Relaxed point defects in SiS2 (P21/c)

Each is one defect in a periodic cell, named by the atoms that it adds and removes. Nearby atoms may have rearranged, and its site needn't be the most stable one. Unless it was free, the lattice is the bulk crystal's, which may come from another functional.

One interstitial Si atom (S32Si17), loosely relaxed in r2SCAN+rVV10:
49
Lattice="4.807 -7.8154 5.6702 4.807 7.8154 5.6702 -2.7689 0 11.3541" pbc="T T T"
S 0.697 0.861 2.783
Si 4.053 -1.003 4.979
S 3.423 0.956 5.575
S 2.962 -2.628 5.717
S -0.043 -0.805 5.765
S 3.301 4.943 5.757
Si 5.359 -6.824 6.336
Si 3.45 -2.502 7.817
Si 3.483 4.988 7.875
S 2.937 -4.52 8.405
Si 5.636 -1.694 8.368
S 5.676 1.214 8.447
S -0.627 1.129 8.492
S 2.677 3.095 8.465
S 2.089 -1.023 8.615
S 5.463 4.825 8.648
S 6.381 -3.693 8.705
Si 4.845 -5.05 9.161
Si 4.667 2.924 9.182
Si 2.611 -1.028 10.659
Si 2.783 6.725 10.706
S 4.699 -0.926 11.194
S 8.212 0.717 11.179
S 4.93 -5.043 11.312
S 5.015 2.74 11.283
S 1.745 -2.809 11.442
S -1.311 -0.854 11.412
S 1.987 0.863 11.414
S 1.928 4.908 11.418
Si 3.917 -6.752 12.039
Si 4.046 0.977 11.958
Si 2.055 -2.824 13.549
Si 2.33 4.792 13.519
S 4.52 0.934 14.054
S 1.588 2.877 14.1
S 1.209 -4.677 14.188
S 1.139 -1.02 14.218
S 4.333 4.592 14.22
S 4.043 -3.072 14.284
S 7.253 -1.125 14.262
Si 3.57 2.685 14.801
Si 3.209 -4.948 14.888
Si 1.523 6.659 16.349
S 3.797 2.668 16.93
S 3.491 -5.016 17.007
S 6.733 0.77 16.993
S 3.278 -0.958 17.228
Si 2.63 1.083 17.694
S 6.155 -1.277 19.896

One interstitial Si atom (S32Si17, charge -2), relaxed in r2SCAN+rVV10:
49
Lattice="4.807 -7.8154 5.6702 4.807 7.8154 5.6702 -2.7689 0 11.3541" pbc="T T T"
S 1.062 1.073 2.836
Si 3.812 -1.331 4.82
Si 4.209 6.672 5.109
S 3.548 0.786 5.384
S 2.436 -2.711 5.623
S -0.082 -0.832 5.735
S 3.119 4.987 5.812
Si 3.918 -2.688 7.42
Si 3.374 4.98 7.923
S 3.156 -4.654 8.097
S 2.682 -1.178 8.491
S -0.499 1.059 8.456
S 5.531 1.165 8.494
S 2.542 3.114 8.546
S 5.349 4.752 8.669
S 5.821 -3.014 8.96
Si 4.964 -4.875 9.162
Si 4.541 2.86 9.254
Si 2.934 -1.183 10.566
S 1.995 0.657 11.209
S 5.093 -5.059 11.308
S 1.996 -2.969 11.293
S 8.299 0.767 11.398
S 4.839 2.769 11.369
S -1.381 -1.05 11.537
S 4.854 -0.843 11.473
S 1.778 5.095 11.463
Si 4.034 -6.729 12.002
Si 3.917 0.981 12.049
Si -2.065 0.903 12.102
Si 2.115 -2.923 13.435
Si 2.131 4.994 13.568
S 0.995 -1.228 13.995
S 1.339 -4.779 14.193
S 4.132 -3.155 14.162
S 4.161 1.056 14.181
S 1.298 3.127 14.157
S 4.14 4.711 14.229
S 7.224 -1.055 14.282
Si 3.346 -5.016 14.87
Si 3.281 2.864 14.895
Si 7.534 -0.962 16.394
S 3.753 -5.239 16.971
S 6.835 0.972 16.961
S 3.525 2.914 17.002
Si 2.812 -2.276 17.163
S 4.043 -0.501 17.439
Si 2.663 1.052 17.685
S 6.031 -1.072 20.023

One interstitial Si atom (S32Si17, charge -1, atomic moments summing to 0.5 μB), loosely relaxed in r2SCAN+rVV10:
49
Lattice="4.807 -7.8154 5.6702 4.807 7.8154 5.6702 -2.7689 0 11.3541" pbc="T T T"
Si 0.643 0.985 0.765
S 1.051 1.078 2.849
Si 3.728 -1.355 4.731
Si 4.231 6.724 5.087
S 3.564 0.732 5.38
S 2.469 -2.754 5.665
S -0.06 -0.836 5.793
S 3.199 5.005 5.793
Si 3.927 -2.782 7.522
Si 3.419 4.98 7.909
S 3.111 -4.71 8.166
S 2.757 -1.188 8.471
S -0.505 1.1 8.509
S 5.566 1.138 8.475
S 2.577 3.109 8.503
S 5.393 4.733 8.649
S 5.77 -3.048 8.966
Si 4.927 -4.921 9.232
Si 4.569 2.845 9.225
Si 2.965 -1.177 10.566
S 2.012 0.654 11.19
S 2.015 -2.97 11.263
S 4.855 2.764 11.342
S 5.087 -5.061 11.367
S 8.257 0.792 11.393
S -1.349 -0.905 11.48
S 4.879 -0.85 11.472
S 1.813 5.07 11.459
Si 3.938 0.98 12.032
Si 4.028 -6.741 12.05
Si 2.075 -2.925 13.398
Si 2.145 4.99 13.571
S 0.917 -1.242 13.946
S 1.307 -4.795 14.115
S 1.301 3.12 14.149
S 4.17 1.042 14.164
S 4.147 4.702 14.25
S 4.047 -3.07 14.261
S 7.273 -1.061 14.285
Si 3.292 -4.985 14.861
Si 3.285 2.845 14.878
Si 7.571 -0.981 16.399
S 3.62 -5.074 16.987
S 6.851 0.953 16.962
S 3.543 2.864 16.992
Si 2.72 -2.19 17.204
S 4.083 -0.551 17.413
Si 2.688 1.02 17.675
S 6.034 -1.067 20.002

One interstitial Si atom (S32Si17, charge +1, atomic moments summing to 0.5 μB), loosely relaxed in r2SCAN+rVV10:
49
Lattice="4.807 -7.8154 5.6702 4.807 7.8154 5.6702 -2.7689 0 11.3541" pbc="T T T"
S 0.735 0.995 2.79
Si 4.026 -1.047 5.002
S 3.44 0.903 5.641
S 2.921 -2.677 5.711
S 0.005 -0.795 5.756
S 3.314 4.915 5.752
Si 5.346 -6.789 6.332
Si 3.247 -2.449 7.812
Si 3.539 4.911 7.866
Si 5.441 -1.703 8.146
S 5.752 1.091 8.442
S 2.908 -4.435 8.52
S -0.629 1.13 8.465
S 2.739 3.011 8.469
S 1.982 -0.954 8.638
S 5.542 4.699 8.587
S 6.382 -3.522 8.658
Si 4.866 -4.94 9.184
Si 4.717 2.839 9.201
Si 2.572 -1.014 10.681
Si 2.834 6.722 10.693
S 4.679 -0.94 11.145
S 8.185 0.728 11.224
S 4.998 -5.002 11.321
S 5.056 2.7 11.292
S -1.34 -0.836 11.446
S 1.93 4.928 11.419
S 1.704 -2.788 11.461
S 1.983 0.875 11.453
Si 3.962 -6.733 12.005
Si 4.051 0.956 11.968
Si 2.278 4.813 13.526
Si 2.074 -2.824 13.556
S 4.526 0.934 14.062
S 1.544 2.885 14.109
S 1.216 -4.663 14.199
S 7.339 -1.181 14.245
S 4.279 4.602 14.239
S 4.069 -3.073 14.256
S 1.201 -0.996 14.258
Si 3.535 2.68 14.786
Si 3.227 -4.943 14.867
Si 1.496 6.671 16.377
S 6.794 0.793 16.921
S 3.817 2.624 16.92
S 3.507 -5.007 16.985
S 3.289 -1.051 17.298
Si 2.665 1.059 17.693
S 6.1 -1.245 19.913

One interstitial Si atom (S32Si17, charge +3, atomic moments summing to 0.6 μB), loosely relaxed in r2SCAN+rVV10:
49
Lattice="4.807 -7.8154 5.6702 4.807 7.8154 5.6702 -2.7689 0 11.3541" pbc="T T T"
S 0.933 1.034 2.814
Si 4.126 6.713 4.975
S 3.373 0.863 5.635
S 0.009 -0.838 5.689
S 3.178 4.976 5.715
S 3.683 -2.871 5.751
Si 5.285 -6.943 6.416
Si 5.365 1.193 6.422
Si 3.454 4.963 7.842
Si 3.473 -2.829 7.97
S 2.748 -4.751 8.44
S -0.471 1.091 8.431
S 5.616 -3.117 8.497
S 5.649 1.115 8.501
S 2.661 3.079 8.475
S 2.55 -1.081 8.568
S 5.456 4.757 8.571
Si 4.72 -5.094 9.196
Si 4.652 2.892 9.213
Si 2.799 6.769 10.647
Si 2.832 -1.033 10.744
S 5.029 -4.992 11.279
S 2.027 0.847 11.301
S 8.148 0.805 11.316
S 4.989 2.845 11.318
S 1.864 -2.82 11.389
S -1.423 -0.894 11.385
S 4.825 -0.826 11.431
S 1.823 5.024 11.408
Si 4.023 -6.778 11.971
Si 4.032 1.089 12.032
Si 2.083 -2.853 13.503
Si 2.14 4.993 13.523
S 1.302 -4.765 14.102
S 1.328 3.1 14.114
S 1.057 -1.091 14.17
S 7.276 -1.099 14.217
S 4.314 1.138 14.151
S 4.123 4.778 14.268
S 4.044 -3.031 14.398
Si 3.304 -5.012 14.731
Si 3.32 2.885 14.848
Si 1.479 -0.864 16.209
S 3.685 -5.217 16.93
S 6.843 0.865 16.93
S 3.504 -0.695 16.957
S 3.594 2.862 16.985
Si 3.158 -3.108 17.552
S 5.915 -1.083 19.885

One Si vacancy (S32Si15, charge -4), loosely relaxed in r2SCAN+rVV10:
47
Lattice="4.807 -7.8154 5.6702 4.807 7.8154 5.6702 -2.7689 0 11.3541" pbc="T T T"
S 0.945 1.126 2.91
Si 4.17 -1.045 4.999
Si 4.207 6.863 5.141
S 3.408 0.863 5.605
S 3.105 4.958 5.726
S 3.222 -2.777 5.769
S 0.039 -0.747 5.867
Si 3.545 4.925 7.745
Si 3.541 -2.881 7.901
S 5.756 1.082 8.386
S 5.564 4.66 8.444
S 2.732 -4.729 8.471
S -0.584 1.201 8.52
S 2.752 3.046 8.482
S 5.493 -3.051 8.647
S 2.512 -1.114 8.569
Si 4.762 2.822 9.128
Si 4.795 -5.08 9.193
Si 2.776 -1.044 10.683
Si 2.918 6.756 10.694
S 7.827 0.659 11.123
S 5.053 2.77 11.242
S 4.814 -0.853 11.297
S 2.043 0.864 11.307
S 4.789 -4.869 11.369
S 1.734 -2.731 11.415
S 1.959 4.994 11.372
S -1.476 -1.189 11.454
Si 4.074 1.026 11.948
Si 3.98 -6.662 12.096
Si 2.111 -2.81 13.523
Si 2.171 4.979 13.511
S 4.113 -2.932 14.146
S 4.369 1.066 14.07
S 1.4 3.034 14.052
S 4.212 4.667 14.141
S 1.358 -4.65 14.201
S 7.495 -1.11 14.249
S 1.076 -1.073 14.254
Si 3.378 2.827 14.766
Si 3.385 -4.802 15.064
S 6.825 0.789 16.946
S 3.63 2.786 16.892
S 3.687 -4.876 17.011
S 3.418 -0.839 17.028
Si 2.648 1.058 17.641
S 5.98 -1.183 19.919

One Si vacancy (S32Si15, charge -2), relaxed in r2SCAN+rVV10:
47
Lattice="4.807 -7.8154 5.6702 4.807 7.8154 5.6702 -2.7689 0 11.3541" pbc="T T T"
S 0.955 1.082 2.921
Si 4.159 -1.031 5.013
S 3.371 0.874 5.589
S 3.248 5.33 5.715
S 3.227 -2.776 5.777
S -0.012 -0.769 5.818
Si 3.555 5.086 7.783
Si 3.579 -2.896 7.907
S 2.723 3.177 8.345
S 5.652 1.146 8.403
S 2.781 -4.748 8.502
S -0.638 1.112 8.504
S 5.531 4.784 8.548
S 5.561 -3.091 8.601
S 2.548 -1.138 8.589
Si 4.691 2.91 9.11
Si 4.84 -5.09 9.215
Si 2.841 -1.056 10.694
Si 2.839 6.818 10.694
S 8.672 1 11.085
S 4.983 2.818 11.229
S -0.996 -1.254 11.323
S 2.013 0.817 11.306
S 4.906 -4.895 11.401
S 4.856 -0.79 11.362
S 1.879 5.041 11.368
S 1.997 -2.84 11.461
Si 4.023 1.07 11.97
Si 3.993 -6.668 12.052
Si 2.216 4.978 13.484
Si 2.054 -2.856 13.591
S 1.108 -4.733 13.975
S 4.305 1.072 14.088
S 1.352 3.101 14.074
S 4.239 4.626 14.079
S 1.061 -1.102 14.259
S 7.376 -1.02 14.252
S 3.906 -3.185 14.597
Si 3.341 2.842 14.78
Si 2.979 -5.11 14.931
Si 1.944 6.821 16.395
S 3.568 2.845 16.907
S 2.76 -5.613 16.991
S 3.403 -0.782 17.049
S 6.811 0.872 16.956
Si 2.598 1.104 17.64
S 6.149 -1.11 19.939

One Si vacancy (S32Si15), relaxed in r2SCAN+rVV10:
47
Lattice="4.807 -7.8154 5.6702 4.807 7.8154 5.6702 -2.7689 0 11.3541" pbc="T T T"
S 0.615 1.253 2.363
Si 4.156 -1.08 5.025
S 3.38 0.828 5.611
S 3.113 -2.781 5.745
S 0.003 -0.838 5.692
S 3.081 5.006 5.756
S 4.751 -5.768 6.264
Si 3.377 -2.811 7.868
Si 3.499 4.902 7.868
S 5.684 1.054 8.43
S -0.505 1.11 8.467
S 2.689 3.028 8.498
S 5.503 4.658 8.524
S 2.53 -4.627 8.599
S 5.384 -3.041 8.562
S 2.426 -1.041 8.564
Si 4.577 -4.93 9.146
Si 4.701 2.787 9.176
Si 2.723 -1.043 10.676
Si 2.809 6.747 10.663
S 4.995 -5.075 11.236
S 4.745 -0.868 11.344
S 1.971 0.849 11.325
S 5.034 2.724 11.285
S 1.753 -2.786 11.407
S 1.829 4.991 11.367
S -1.335 -1.057 11.568
Si 4.001 -6.781 12.018
Si 3.988 1.012 11.996
Si 2.103 -2.835 13.505
Si 2.167 4.885 13.464
S 1.351 -4.738 14.141
S 4.152 -3.051 14.078
S 4.293 1.01 14.112
S 1.332 3.025 14.098
S 7.343 -1.134 14.216
S 4.165 4.619 14.152
S 1.109 -1.117 14.265
Si 3.375 -4.905 14.8
Si 3.332 2.765 14.814
Si 1.859 6.179 16.327
S 3.609 -4.675 16.911
S 3.595 2.766 16.933
S 6.799 0.793 16.991
S 3.394 -0.874 17.081
Si 2.614 1.026 17.669
S 6.068 -1.202 20.006

One Si vacancy (S32Si15, charge +2), loosely relaxed in r2SCAN+rVV10:
47
Lattice="4.807 -7.8154 5.6702 4.807 7.8154 5.6702 -2.7689 0 11.3541" pbc="T T T"
S 0.938 1.128 2.652
Si 4.171 -1.11 5.017
S 0.011 -0.881 5.645
S 3.296 0.744 5.631
S 3.214 -2.871 5.713
S 3.312 5.165 5.664
S 5.215 -6.696 6.307
Si 5.259 0.996 6.419
Si 3.475 -2.876 7.826
Si 3.609 4.995 7.812
S 2.709 -4.808 8.398
S -0.478 1.044 8.406
S 2.717 3.147 8.38
S 5.59 1.073 8.524
S 5.482 -3.073 8.555
S 2.483 -1.155 8.583
S 5.564 4.734 8.582
Si 4.677 -4.943 9.14
Si 4.675 2.87 9.193
Si 2.824 6.792 10.573
Si 2.796 -1.055 10.706
S 5.089 -5.109 11.214
S 1.946 0.842 11.252
S 4.91 2.865 11.321
S 1.841 5.007 11.291
S 1.849 -2.833 11.416
S 4.753 -0.774 11.512
S -1.266 -0.61 11.45
Si 4.035 -6.816 11.951
Si 3.91 1.123 12.021
Si 1.87 5.063 13.378
Si 2.099 -2.895 13.537
S 1.129 3.147 14.01
S 1.28 -4.82 14.063
S 7.392 -1.06 14.121
S 1.157 -1.137 14.248
S 4.188 1.291 14.164
S 4.095 -3.161 14.301
Si 3.267 -5.064 14.74
S 3.682 4.983 14.682
Si 3.022 2.842 14.958
Si 2.086 6.101 15.976
S 3.543 -5.09 16.924
S 6.833 0.832 16.916
S 3.372 2.801 17.041
S 3.386 -0.825 17.117
S 5.899 -0.97 19.921

One Si vacancy (S32Si15, charge -3, atomic moments summing to 0.6 μB), relaxed in r2SCAN+rVV10:
47
Lattice="4.807 -7.8154 5.6702 4.807 7.8154 5.6702 -2.7689 0 11.3541" pbc="T T T"
S 0.982 1.094 2.968
Si 4.169 -1.032 4.993
S 3.394 0.877 5.585
S 3.183 5.182 5.716
S 3.234 -2.767 5.768
S -0.013 -0.765 5.839
Si 3.53 5.017 7.763
Si 3.593 -2.894 7.897
S 5.69 1.127 8.396
S 2.722 3.119 8.407
S 2.788 -4.742 8.484
S -0.642 1.133 8.514
S 5.529 4.741 8.501
S 5.556 -3.075 8.633
S 2.569 -1.126 8.573
Si 4.714 2.881 9.116
Si 4.842 -5.087 9.226
Si 2.839 -1.044 10.682
Si 2.85 6.798 10.691
S 8.395 0.879 11.112
S 5.027 2.802 11.232
S -1.172 -1.29 11.347
S 2.035 0.841 11.294
S 4.856 -4.882 11.409
S 1.919 -2.794 11.422
S 4.857 -0.804 11.353
S 1.891 5.022 11.363
Si 4.047 1.065 11.965
Si 3.974 -6.665 12.08
Si 2.189 4.984 13.49
Si 2.077 -2.846 13.554
S 1.186 -4.705 14.029
S 4.329 1.082 14.083
S 1.366 3.075 14.059
S 4.224 4.644 14.085
S 1.067 -1.092 14.244
S 7.407 -1.056 14.247
S 3.98 -3.102 14.441
Si 3.35 2.848 14.775
Si 3.09 -5.016 15.024
Si 1.756 6.865 16.439
S 6.804 0.846 16.946
S 3.588 2.834 16.903
S 3.068 -5.351 17.023
S 3.414 -0.798 17.035
Si 2.623 1.091 17.638
S 6.071 -1.141 19.928

One Si vacancy (S32Si15, charge -1, atomic moments summing to 0.6 μB), relaxed in r2SCAN+rVV10:
47
Lattice="4.807 -7.8154 5.6702 4.807 7.8154 5.6702 -2.7689 0 11.3541" pbc="T T T"
S 1.013 0.994 2.885
Si 4.175 -1.038 5.015
S 3.366 0.852 5.604
S 3.219 -2.782 5.747
S 3.223 5.315 5.724
S 0.009 -0.791 5.773
Si 5.357 1.096 6.322
Si 3.526 5.08 7.804
Si 3.599 -2.922 7.861
S 2.819 -4.808 8.438
S 5.631 1.151 8.439
S 2.7 3.176 8.367
S 5.607 -3.154 8.508
S -0.592 1.116 8.482
S 2.599 -1.171 8.581
S 5.504 4.795 8.565
Si 4.851 -5.099 9.129
Si 4.67 2.918 9.138
Si 2.882 -1.062 10.693
Si 2.83 6.817 10.693
S 8.576 1.042 11.079
S 5.031 -4.989 11.296
S 2.029 0.808 11.281
S 4.961 2.843 11.259
S 1.996 -2.837 11.442
S 4.877 -0.783 11.398
S 1.875 5.057 11.409
S -1.089 -1.114 11.45
Si 4.024 -6.701 12.026
Si 4.023 1.081 11.989
Si 2.209 5.005 13.523
Si 2.065 -2.863 13.573
S 1.121 -4.745 13.944
S 4.305 1.102 14.11
S 1.356 3.12 14.087
S 4.214 4.696 14.2
S 1.103 -1.096 14.253
S 7.34 -1.021 14.256
S 3.93 -3.2 14.56
Si 3.336 2.859 14.821
Si 2.996 -5.112 14.88
Si 1.83 6.859 16.416
S 2.682 -5.595 16.947
S 3.555 2.839 16.945
S 6.834 0.885 16.962
S 3.405 -0.789 17.088
S 6.138 -1.062 19.957

One Si vacancy (S32Si15, charge +1, atomic moments summing to 0.6 μB), loosely relaxed in r2SCAN+rVV10:
47
Lattice="4.807 -7.8154 5.6702 4.807 7.8154 5.6702 -2.7689 0 11.3541" pbc="T T T"
S 0.811 1.303 2.569
Si 4.126 -1.12 5.022
S 3.314 0.758 5.646
S 3.386 4.976 5.626
S 3.133 -2.851 5.747
S 0.055 -0.818 5.655
S 4.987 -6.175 6.323
Si 5.299 0.953 6.398
Si 3.661 4.923 7.763
Si 3.381 -2.814 7.864
S -0.518 1.096 8.433
S 2.752 3.093 8.402
S 2.597 -4.694 8.524
S 5.631 1.014 8.502
S 5.386 -2.975 8.594
S 2.38 -1.084 8.586
S 5.609 4.653 8.565
Si 4.603 -4.854 9.2
Si 4.713 2.809 9.191
Si 2.884 6.762 10.557
Si 2.707 -1.043 10.701
S 5.007 -5.026 11.277
S 1.927 0.858 11.304
S 4.973 2.779 11.318
S 1.927 4.968 11.274
S 1.747 -2.807 11.417
S 4.703 -0.838 11.437
S -1.294 -0.758 11.509
Si 4.014 -6.779 11.975
Si 3.923 1.063 12.011
Si 1.968 4.976 13.378
Si 2.063 -2.856 13.524
S 1.206 3.054 13.98
S 1.297 -4.777 14.121
S 7.471 -1.115 14.097
S 4.231 1.163 14.141
S 4.095 -3.076 14.18
S 1.088 -1.123 14.262
S 3.792 4.841 14.598
Si 3.308 -4.96 14.771
Si 3.106 2.765 14.914
Si 2.196 6.035 16.041
S 3.607 -4.847 16.926
S 6.834 0.786 16.892
S 3.472 2.71 17.004
S 3.357 -0.9 17.097
S 5.99 -1.091 19.934
